Relaxed structures from a DFT study of CHCCHCHCC adsorbed on Ru(10-11)

They can include metastable forms and reference structures, such as a clean host or a free molecule. Learned potentials proposed many of the starting structures, and made any amorphous part.

A slab (C6H3Ru56), relaxed in rev-vdW-DF2 with the first 28 atoms held:
65
Lattice="9.7555 0 0 -4.8777 9.4871 0 0 0 22.5" pbc="T T F"
Ru 3.493 0 6
Ru 8.371 1.355 6
Ru 3.493 2.711 6
Ru -1.385 4.066 6
Ru 3.493 5.421 6
Ru -1.385 6.777 6
Ru 3.493 8.132 6
Ru 0.866 0 6.343
Ru 5.743 1.355 6.343
Ru 0.866 2.711 6.343
Ru 5.744 4.066 6.343
Ru 0.866 5.421 6.343
Ru 5.744 6.777 6.343
Ru 0.866 8.132 6.343
Ru 7.241 0 8.058
Ru 2.363 1.355 8.058
Ru 7.241 2.711 8.058
Ru 2.363 4.066 8.058
Ru -2.515 5.421 8.058
Ru 2.363 6.777 8.058
Ru -2.515 8.132 8.058
Ru 4.614 0 8.401
Ru -0.264 1.355 8.401
Ru 4.614 2.711 8.401
Ru -0.264 4.066 8.401
Ru 4.614 5.421 8.401
Ru -0.264 6.777 8.401
Ru 4.614 8.132 8.401
Ru 6.111 1.359 10.111
Ru 1.241 2.702 10.121
Ru 6.097 4.063 10.147
Ru 1.218 8.139 10.134
Ru 1.211 0.014 10.156
Ru 1.246 5.425 10.15
Ru 6.082 6.774 10.151
Ru 8.342 0.004 10.483
Ru 3.493 1.363 10.496
Ru 8.347 2.722 10.467
Ru 3.465 4.061 10.495
Ru -1.405 5.428 10.451
Ru 3.467 6.785 10.486
Ru -1.409 8.134 10.483
Ru 5.01 0.005 12.128
Ru 0.137 1.374 12.138
Ru 0.158 4.077 12.129
Ru 5.022 5.437 12.132
Ru 5.003 8.132 12.146
Ru 5.001 2.712 12.227
Ru 0.112 6.796 12.164
Ru 7.222 1.379 12.408
Ru 2.349 8.195 12.412
Ru -2.543 9.467 12.426
Ru 2.322 2.626 12.537
Ru 7.248 4.056 12.479
Ru -2.529 6.807 12.493
Ru 2.434 5.525 12.578
C -1.185 5.46 13.353
C 0.085 5.188 13.834
C 4.007 3.124 13.936
C 2.95 4.035 13.954
C 1.144 5.65 14.657
C 2.424 5.049 14.802
H 4.312 2.599 14.853
H 0.954 6.542 15.267
H 3.104 5.514 15.525

A slab (C6H3Ru56), relaxed in rev-vdW-DF2 with the first 28 atoms held:
65
Lattice="9.7555 0 0 -4.8777 9.4871 0 0 0 22.5" pbc="T T F"
Ru 3.493 0 6
Ru 8.371 1.355 6
Ru 3.493 2.711 6
Ru -1.385 4.066 6
Ru 3.493 5.421 6
Ru -1.385 6.777 6
Ru 3.493 8.132 6
Ru 0.866 0 6.343
Ru 5.743 1.355 6.343
Ru 0.866 2.711 6.343
Ru 5.744 4.066 6.343
Ru 0.866 5.421 6.343
Ru 5.744 6.777 6.343
Ru 0.866 8.132 6.343
Ru 7.241 0 8.058
Ru 2.363 1.355 8.058
Ru 7.241 2.711 8.058
Ru 2.363 4.066 8.058
Ru -2.515 5.421 8.058
Ru 2.363 6.777 8.058
Ru -2.515 8.132 8.058
Ru 4.614 0 8.401
Ru -0.264 1.355 8.401
Ru 4.614 2.711 8.401
Ru -0.264 4.066 8.401
Ru 4.614 5.421 8.401
Ru -0.264 6.777 8.401
Ru 4.614 8.132 8.401
Ru 6.083 1.362 10.099
Ru 1.229 2.72 10.126
Ru 6.092 4.066 10.11
Ru 1.236 5.452 10.143
Ru 6.114 6.769 10.115
Ru 1.224 8.144 10.125
Ru -3.649 9.474 10.156
Ru 8.349 0.013 10.502
Ru 3.46 1.355 10.47
Ru 8.348 2.705 10.502
Ru 3.463 4.078 10.457
Ru -1.406 5.412 10.469
Ru 3.487 6.815 10.496
Ru -1.407 8.118 10.495
Ru 5.017 0.011 12.136
Ru 4.975 2.723 12.119
Ru 5.024 5.416 12.122
Ru 0.164 1.365 12.184
Ru 0.156 4.058 12.193
Ru 0.121 6.785 12.214
Ru 4.992 8.153 12.248
Ru 2.397 0.014 12.433
Ru 2.376 2.719 12.422
Ru 2.402 5.419 12.427
Ru 7.148 1.353 12.511
Ru 7.181 4.065 12.513
Ru -2.529 6.837 12.495
Ru 2.364 8.082 12.495
C -1.104 5.539 13.366
C 8.78 1.013 13.815
C 3.817 9.058 13.77
C -0.939 4.248 13.894
C 7.973 1.903 14.589
C 7.949 3.357 14.586
H 3.766 8.503 14.73
H 7.278 3.803 15.331
H 7.337 1.448 15.36

A slab (C6H3Ru56), relaxed in rev-vdW-DF2 with the first 28 atoms held:
65
Lattice="9.7555 0 0 -4.8777 9.4871 0 0 0 22.5" pbc="T T F"
Ru 3.493 0 6
Ru 8.371 1.355 6
Ru 3.493 2.711 6
Ru -1.385 4.066 6
Ru 3.493 5.421 6
Ru -1.385 6.777 6
Ru 3.493 8.132 6
Ru 0.866 0 6.343
Ru 5.743 1.355 6.343
Ru 0.866 2.711 6.343
Ru 5.744 4.066 6.343
Ru 0.866 5.421 6.343
Ru 5.744 6.777 6.343
Ru 0.866 8.132 6.343
Ru 7.241 0 8.058
Ru 2.363 1.355 8.058
Ru 7.241 2.711 8.058
Ru 2.363 4.066 8.058
Ru -2.515 5.421 8.058
Ru 2.363 6.777 8.058
Ru -2.515 8.132 8.058
Ru 4.614 0 8.401
Ru -0.264 1.355 8.401
Ru 4.614 2.711 8.401
Ru -0.264 4.066 8.401
Ru 4.614 5.421 8.401
Ru -0.264 6.777 8.401
Ru 4.614 8.132 8.401
Ru 6.114 4.08 10.123
Ru 6.112 6.777 10.121
Ru 1.238 8.133 10.121
Ru 6.106 1.356 10.157
Ru 1.242 2.725 10.157
Ru 1.217 5.425 10.153
Ru -3.655 9.479 10.175
Ru 3.46 1.373 10.446
Ru 8.36 0.002 10.492
Ru -1.374 2.696 10.489
Ru 3.5 4.086 10.469
Ru -1.401 5.43 10.485
Ru 3.479 6.785 10.487
Ru -1.395 8.136 10.466
Ru 0.113 4.086 12.148
Ru 4.999 5.432 12.144
Ru 0.122 6.774 12.139
Ru 5.001 0.023 12.165
Ru 0.146 1.372 12.21
Ru 5.056 2.694 12.183
Ru 4.976 8.156 12.231
Ru 7.216 4.086 12.417
Ru 2.34 5.422 12.425
Ru -2.559 6.771 12.409
Ru 7.253 1.419 12.491
Ru 2.361 2.814 12.498
Ru 2.303 8.061 12.485
Ru -2.484 9.436 12.49
C 3.964 1.392 13.348
C 4.345 9.457 13.758
C 2.923 9.449 13.867
C 2.753 1.442 14.002
C 0.378 0.871 14.38
C 1.808 0.501 14.504
H 7.28 0.029 14.837
H -0.021 1.663 15.031
H -2.765 9.22 15.228

A slab (C6H3Ru56), relaxed in rev-vdW-DF2 with the first 28 atoms held:
65
Lattice="9.7555 0 0 -4.8777 9.4871 0 0 0 22.5" pbc="T T F"
Ru 3.493 0 6
Ru 8.371 1.355 6
Ru 3.493 2.711 6
Ru -1.385 4.066 6
Ru 3.493 5.421 6
Ru -1.385 6.777 6
Ru 3.493 8.132 6
Ru 0.866 0 6.343
Ru 5.743 1.355 6.343
Ru 0.866 2.711 6.343
Ru 5.744 4.066 6.343
Ru 0.866 5.421 6.343
Ru 5.744 6.777 6.343
Ru 0.866 8.132 6.343
Ru 7.241 0 8.058
Ru 2.363 1.355 8.058
Ru 7.241 2.711 8.058
Ru 2.363 4.066 8.058
Ru -2.515 5.421 8.058
Ru 2.363 6.777 8.058
Ru -2.515 8.132 8.058
Ru 4.614 0 8.401
Ru -0.264 1.355 8.401
Ru 4.614 2.711 8.401
Ru -0.264 4.066 8.401
Ru 4.614 5.421 8.401
Ru -0.264 6.777 8.401
Ru 4.614 8.132 8.401
Ru 6.086 4.066 10.117
Ru 1.242 5.441 10.143
Ru 6.095 6.778 10.14
Ru 1.231 8.142 10.128
Ru 6.09 1.366 10.152
Ru 1.237 2.71 10.154
Ru -3.65 9.479 10.157
Ru 8.363 0.02 10.486
Ru 3.455 1.354 10.488
Ru -1.39 2.706 10.491
Ru 3.477 4.068 10.469
Ru -1.417 5.428 10.457
Ru 3.471 6.781 10.485
Ru -1.385 8.104 10.457
Ru 5.024 2.72 12.139
Ru 0.088 4.095 12.129
Ru 5.022 5.408 12.13
Ru 0.126 9.486 12.123
Ru 0.131 1.38 12.191
Ru 0.126 6.788 12.191
Ru 5.006 8.115 12.15
Ru 7.205 1.34 12.421
Ru 2.388 5.437 12.425
Ru 2.337 8.137 12.42
Ru 2.359 2.756 12.521
Ru 7.23 4.025 12.524
Ru -2.525 6.837 12.487
Ru -2.516 9.464 12.501
C -1.159 5.585 13.366
C -0.864 4.364 13.934
C 0.946 1.991 14.03
C 2.108 1.207 14.075
H 2.737 1.067 14.971
C -0.6 3.643 15.13
C 0.25 2.571 15.157
H 0.428 2.086 16.124
H -1.063 3.992 16.059
